Relaxed point defects in BaSr3Ti4O12 (I4mm)

Each is one defect in a periodic cell, named by the atoms that it adds and removes. Nearby atoms may have rearranged, and its site needn't be the most stable one. Unless it was free, the lattice is the bulk crystal's, which may come from another functional.

Pt in place of one Ti atom (Ba4O48PtSr12Ti15), loosely relaxed in r2SCAN:
80
Lattice="-7.8444 7.8444 0 7.8444 7.8444 0 0 7.8444 -7.9272" pbc="T T T"
Ba 0.008 7.845 -7.909
O -1.983 9.826 -7.863
O 1.973 9.831 -7.868
Sr -3.894 11.773 -7.926
O -5.88 13.703 -7.863
O -1.997 13.711 -7.86
O 1.966 13.703 -7.866
O 5.845 13.704 -7.858
Sr -3.901 15.689 -7.926
Ba 0.01 15.693 -7.915
O -1.997 17.67 -7.865
O 1.992 17.686 -7.852
Sr 0.01 19.627 -7.922
Ti -1.932 9.809 -5.961
Ti -5.846 13.726 -5.963
Ti -1.927 13.728 -5.965
Ti 1.997 13.725 -5.964
Ti 5.913 13.724 -5.962
Ti -1.931 17.653 -5.966
O -0.023 5.868 -5.877
O -1.995 7.842 -5.874
O 1.952 7.837 -5.884
O -3.94 9.783 -5.901
O -0.02 9.816 -5.888
Ti 1.992 9.805 -5.948
O 3.907 9.781 -5.91
O -5.928 11.762 -5.891
O -1.96 11.767 -5.897
O 1.918 11.77 -5.902
O 5.881 11.765 -5.893
O -3.941 13.746 -5.903
O -0.02 13.719 -5.877
O 3.901 13.748 -5.897
O -1.992 15.688 -5.874
O 1.95 15.692 -5.874
O -0.017 17.66 -5.878
Ti 1.998 17.651 -5.929
Sr -3.899 7.834 -3.968
Sr 0.023 7.846 -3.973
Sr -7.831 11.769 -3.967
Sr 0.023 11.766 -3.968
Sr -3.908 15.698 -3.964
Sr 0.012 15.687 -3.969
O -1.96 5.907 -3.897
O 1.921 5.886 -3.906
O -5.912 9.783 -3.91
O -1.968 9.778 -3.909
O 1.914 9.768 -3.948
O 5.903 9.78 -3.901
Ba -3.911 11.774 -3.95
Ba 3.919 11.755 -3.938
O -1.955 13.752 -3.9
O 1.924 13.759 -3.903
Ti -1.93 5.884 -2.003
Ti 1.99 5.882 -2.001
O 1.997 7.813 -1.963
Ti -5.867 9.806 -1.987
Ti -1.956 9.805 -2.008
O -0.043 9.827 -1.973
Ti 5.905 9.802 -1.998
Ti -1.931 13.73 -2.006
Ti 1.987 13.74 -1.998
O -0.008 1.976 -1.946
O -1.951 3.925 -1.903
O 1.929 3.92 -1.915
O -3.938 5.893 -1.908
O -0.015 5.866 -1.937
O 3.909 5.875 -1.908
O -5.871 7.843 -1.936
O -2.007 7.845 -1.924
O 5.853 7.838 -1.925
O -3.936 9.797 -1.923
Pt 1.959 9.805 -1.943
O 3.953 9.787 -1.904
O -1.967 11.764 -1.904
O 1.916 11.798 -1.913
O -0.019 13.714 -1.935
Sr 0.02 3.921 -0.002
Sr 3.954 7.84 0
Sr -3.903 11.768 0

Pt in place of one Ti atom (Ba4O48PtSr12Ti15, charge +2, atomic moments summing to 1.8 μB), loosely relaxed in r2SCAN:
80
Lattice="-7.8444 7.8444 0 7.8444 7.8444 0 0 7.8444 -7.9272" pbc="T T T"
Ba -0.002 7.838 -7.899
O -1.984 9.825 -7.868
O 1.973 9.831 -7.884
Sr -3.868 11.78 -7.892
Sr -0.004 11.771 -7.907
O -5.886 13.682 -7.875
O -1.993 13.711 -7.864
O 1.961 13.712 -7.873
O 5.849 13.704 -7.862
Sr -3.879 15.68 -7.907
Ba -0.004 15.694 -7.897
Sr 3.978 15.676 -7.89
O -2 17.669 -7.871
O 1.991 17.68 -7.878
Sr -3.881 19.621 -7.909
Sr -0.016 19.629 -7.891
Ti -1.932 9.809 -5.965
Ti 1.992 9.808 -6.005
Ti -5.85 13.727 -5.972
Ti -1.93 13.729 -5.966
Ti 1.994 13.723 -5.97
Ti 5.911 13.724 -5.963
Ti -1.935 17.653 -5.97
O -0.019 5.869 -5.873
O -1.995 7.843 -5.874
O 1.954 7.847 -5.874
O -3.944 9.786 -5.903
O -0.012 9.816 -5.887
O 3.902 9.785 -5.912
O -5.926 11.761 -5.888
O -1.954 11.767 -5.902
O 1.918 11.762 -5.893
O 5.887 11.766 -5.899
O -3.943 13.748 -5.91
O -0.017 13.719 -5.875
O 3.9 13.744 -5.905
O -1.991 15.689 -5.875
O 1.954 15.692 -5.867
Ti 1.991 17.648 -5.895
O -0.012 17.661 -5.881
Sr -3.877 7.833 -3.993
Sr -0.012 7.835 -3.998
Ba -3.899 11.782 -3.963
Sr -0.012 11.776 -3.996
Ba 3.94 11.764 -3.957
Sr -3.877 15.681 -3.993
Sr -0.007 15.681 -3.992
Sr -0.006 19.621 -3.99
O -1.96 5.905 -3.895
O 1.926 5.927 -3.883
O -5.912 9.784 -3.908
O -1.963 9.781 -3.902
O 1.919 9.772 -3.902
O 5.906 9.783 -3.898
O 1.923 13.732 -3.886
O -1.953 13.754 -3.896
Ti 1.981 5.807 -1.993
Ti -1.928 5.883 -2.002
Ti -5.86 9.806 -1.997
Ti -1.988 9.802 -2.007
O -0.015 9.823 -1.966
Ti 5.954 9.805 -2.003
Ti -1.925 13.73 -2.003
Ti 1.99 13.814 -2.001
O 0.003 1.977 -1.946
O -1.956 3.919 -1.903
O 1.933 3.921 -1.921
O -3.954 5.867 -1.902
O -0.008 5.883 -1.937
O 3.889 5.918 -1.906
O -5.871 7.845 -1.941
O -2.014 7.846 -1.928
O 5.852 7.846 -1.927
O 1.969 7.896 -1.927
O -3.941 9.796 -1.93
Pt 1.962 9.802 -1.945
O 3.918 9.788 -1.91
O 1.931 11.708 -1.915
O -1.973 11.761 -1.905
O -0.004 13.679 -1.933

Pt in place of one Ti atom (Ba4O48PtSr12Ti15, charge -2), loosely relaxed in r2SCAN:
80
Lattice="-7.8444 7.8444 0 7.8444 7.8444 0 0 7.8444 -7.9272" pbc="T T T"
O -5.874 13.701 -7.89
O -2.004 13.718 -7.878
O 5.832 13.711 -7.861
O 1.998 13.806 -7.874
Sr 3.934 15.699 -7.925
Ba 7.821 15.697 -7.923
Ba 0.028 15.751 -7.914
O -1.965 17.694 -7.889
Sr -0.021 19.627 -7.924
Sr 3.864 19.57 -7.915
O -2.057 9.825 -7.847
O 2.275 17.5 -7.561
O -0.006 9.841 -5.973
Ti 1.901 9.858 -6.003
O 1.956 11.781 -6.036
Ti -1.963 13.735 -5.98
Ti 5.881 13.736 -5.952
Ti -5.88 13.761 -5.965
O -5.876 15.64 -6
O -3.873 17.638 -6.018
Ti -2.009 17.661 -5.981
O -0.015 5.859 -5.9
O -1.944 7.836 -5.858
Ti -2.022 9.812 -5.933
O -5.897 11.778 -5.903
O -1.952 11.779 -5.904
O 5.897 11.779 -5.887
O -0.018 13.695 -5.919
O -3.925 13.752 -5.907
Ti 1.961 13.774 -5.934
O 3.915 13.767 -5.881
O -1.958 15.688 -5.882
O -0.009 17.684 -5.891
Ti 1.903 17.693 -5.844
O -3.859 9.756 -5.69
O 1.915 15.643 -5.712
O 2.087 9.665 -4.236
Sr -0.019 3.944 -3.954
Sr 0.032 7.893 -3.985
Sr 3.876 7.885 -3.996
Ba 3.869 11.737 -3.958
Sr -0.004 11.762 -3.963
O -1.934 5.894 -3.903
O 1.906 5.893 -3.928
Sr -3.945 7.86 -3.922
O -1.84 9.812 -3.907
O 5.907 9.79 -3.912
Ba -3.934 11.793 -3.931
O 1.883 13.641 -3.916
O -1.935 13.754 -3.913
Sr -0.023 15.697 -3.942
O -5.92 9.818 -3.848
O -3.932 5.932 -1.95
Ti -1.963 5.899 -2.001
Ti 1.954 5.935 -1.989
O 1.906 7.814 -2.027
Ti -5.924 9.834 -1.953
O -3.904 9.762 -1.964
Ti -1.966 9.82 -1.997
Pt 1.915 9.836 -1.952
Ti 5.832 9.811 -2.002
Ti -1.966 13.741 -2.011
Ti 1.953 13.722 -1.981
O 1.93 15.667 -2.006
O -0.022 2.024 -1.898
O -1.99 3.932 -1.912
O 1.972 3.946 -1.879
O -0.018 5.828 -1.922
O 3.908 5.952 -1.941
O -1.955 7.844 -1.948
O 5.884 7.848 -1.943
O 3.953 9.77 -1.929
O -0.075 9.913 -1.891
O -2.019 11.799 -1.911
O 1.941 11.827 -1.853
O -0.035 13.694 -1.933
Sr -0.036 3.947 -0.002
Sr 3.898 3.933 -0.007
Sr -3.943 7.872 -0.02
O -5.791 9.757 -0.038

Pt in place of one Ti atom (Ba4O48PtSr12Ti15, charge -1, atomic moments summing to 1 μB), loosely relaxed in r2SCAN:
80
Lattice="-7.8444 7.8444 0 7.8444 7.8444 0 0 7.8444 -7.9272" pbc="T T T"
Sr -0.026 11.788 -7.923
O -5.859 13.743 -7.877
O -2.008 13.721 -7.873
O 5.832 13.714 -7.864
O 1.996 13.784 -7.879
Ba 0.007 15.728 -7.917
Sr 3.921 15.707 -7.913
Ba 7.824 15.698 -7.92
O -2.001 17.675 -7.871
O 5.802 17.665 -7.865
Sr -0.015 19.626 -7.925
Sr 3.891 19.607 -7.912
O 2.138 17.572 -7.693
Ti -2.015 9.811 -5.952
O -0.005 9.849 -5.99
Ti 1.901 9.849 -5.963
O 1.97 11.772 -6.021
Ti -1.963 13.737 -5.972
Ti 5.877 13.733 -5.96
Ti -5.882 13.761 -5.953
Ti -2.01 17.657 -5.97
O -1.945 7.84 -5.86
O 1.959 7.818 -5.911
O -5.884 11.771 -5.918
O -1.958 11.774 -5.908
O 5.889 11.77 -5.9
O -0.009 13.693 -5.915
O 7.834 13.697 -5.907
O -3.925 13.762 -5.899
Ti 1.962 13.767 -5.944
O 3.917 13.767 -5.886
O -1.947 15.69 -5.868
O -3.894 17.61 -5.921
O 0.003 17.686 -5.893
Ti 1.912 17.695 -5.88
O -3.888 9.756 -5.788
O 1.94 15.662 -5.778
O 1.918 9.784 -4.116
Sr -0.018 3.942 -3.959
Sr 0.005 7.869 -3.971
Sr 3.883 7.872 -3.981
Sr -0.004 11.768 -3.962
Ba 3.887 11.761 -3.951
Sr -0.014 15.696 -3.952
O -1.931 5.893 -3.905
O 1.902 5.863 -3.922
Sr -3.939 7.855 -3.94
O -5.924 9.817 -3.875
O -1.881 9.807 -3.915
Ba -3.933 11.789 -3.938
O -1.931 13.745 -3.911
O 1.893 13.671 -3.916
O -1.907 17.644 -3.907
Ti -1.96 5.896 -2.003
Ti 1.959 5.908 -1.992
O -1.95 7.846 -1.952
O 1.925 7.802 -2.036
O 3.967 9.741 -1.96
Ti -5.909 9.826 -1.954
O -3.909 9.756 -1.968
Ti -1.968 9.817 -2.003
Ti 5.861 9.809 -1.998
Ti -1.962 13.741 -2.009
Ti 1.957 13.734 -1.985
O 1.933 15.676 -2
O -0.004 2.026 -1.905
O -1.991 3.929 -1.904
O 1.979 3.931 -1.874
O -0.013 5.823 -1.922
O -3.929 5.941 -1.947
O 3.914 5.941 -1.942
O 5.901 7.844 -1.95
Pt 1.952 9.814 -1.945
O -0.059 9.901 -1.907
O -2.01 11.783 -1.905
O -0.021 13.678 -1.927
O 1.972 11.82 -1.837
Sr 3.901 3.932 -0.002
Sr -3.935 7.866 -0.009
O -5.794 9.759 -0.005

Pt in place of one Ti atom (Ba4O48PtSr12Ti15, charge +1, atomic moments summing to 0.9 μB), loosely relaxed in r2SCAN:
80
Lattice="-7.8444 7.8444 0 7.8444 7.8444 0 0 7.8444 -7.9272" pbc="T T T"
Ba -0.002 7.84 -7.903
O -1.976 9.828 -7.863
O 1.972 9.83 -7.879
Sr -3.877 11.772 -7.916
Sr 0.004 11.77 -7.919
O -5.881 13.692 -7.871
O -1.994 13.71 -7.862
O 1.967 13.712 -7.871
O 5.849 13.703 -7.859
Sr -3.884 15.683 -7.917
Ba 0.002 15.696 -7.913
Sr 3.975 15.683 -7.916
O -2.002 17.671 -7.867
O 1.998 17.677 -7.877
Sr -3.888 19.618 -7.921
Sr -0.006 19.627 -7.917
Ti -1.931 9.809 -5.962
Ti 1.99 9.807 -5.984
Ti -5.848 13.727 -5.966
Ti -1.927 13.73 -5.966
Ti 1.996 13.724 -5.967
Ti 5.913 13.723 -5.961
Ti -1.933 17.653 -5.968
O -0.02 5.867 -5.875
O -1.995 7.842 -5.874
O 1.952 7.845 -5.873
O -0.015 9.817 -5.886
O 3.901 9.783 -5.906
O -5.926 11.76 -5.894
O -1.958 11.768 -5.898
O 1.918 11.764 -5.895
O 5.884 11.765 -5.896
O -3.944 13.747 -5.905
O -0.018 13.718 -5.876
O 3.899 13.746 -5.9
O -1.993 15.689 -5.874
O 1.953 15.692 -5.87
Ti 1.994 17.649 -5.908
O 3.902 17.629 -5.907
O -0.014 17.661 -5.883
Sr -3.885 7.835 -3.979
Sr -0.002 7.844 -3.98
Ba -3.905 11.776 -3.954
Sr -0.003 11.769 -3.975
Sr -3.888 15.688 -3.967
Sr -0.003 15.684 -3.98
Sr 0.001 19.618 -3.976
O -1.96 5.906 -3.897
O 1.922 5.911 -3.893
O -5.912 9.784 -3.913
O -1.973 9.779 -3.91
O 1.898 9.774 -3.915
O 5.904 9.782 -3.9
Ba 3.931 11.759 -3.936
O 1.921 13.737 -3.892
O -1.956 13.752 -3.899
Ti 1.988 5.841 -1.996
Ti -1.929 5.884 -2.002
O 2.004 7.857 -1.955
Ti -5.868 9.808 -1.993
Ti -1.973 9.804 -2.009
O -0.04 9.824 -1.983
Pt 1.958 9.805 -1.952
Ti 5.922 9.803 -1.998
Ti -1.93 13.729 -2.004
Ti 1.988 13.782 -1.998
O -0.001 1.975 -1.948
O -1.943 3.924 -1.903
O 1.931 3.923 -1.917
O -3.945 5.882 -1.904
O -0.009 5.876 -1.94
O 3.902 5.888 -1.904
O -5.869 7.843 -1.94
O -2.015 7.845 -1.927
O 5.862 7.84 -1.926
O -3.94 9.798 -1.927
O 3.945 9.789 -1.89
O 1.917 11.75 -1.901
O -1.973 11.763 -1.906
O -0.01 13.702 -1.937
